Relaxed crystal structures

Ta3Se2 (I4/mmm), relaxed in vdW-DF3-opt2:
{"group": "I4/mmm", "cell": {"a": 3.381, "c": 16.88}, "sites": [["Ta", "2a", 0, 0, 0], ["Ta", "4e", 0, 0, 0.4083], ["Se", "4e", 0, 0, 0.1669]]}

Nb3Se2 (I4/mmm), relaxed in rev-vdW-DF2:
{"group": "I4/mmm", "cell": {"a": 3.402, "c": 16.829}, "sites": [["Nb", "2a", 0, 0, 0], ["Nb", "4e", 0, 0, 0.407], ["Se", "4e", 0, 0, 0.1657]]}
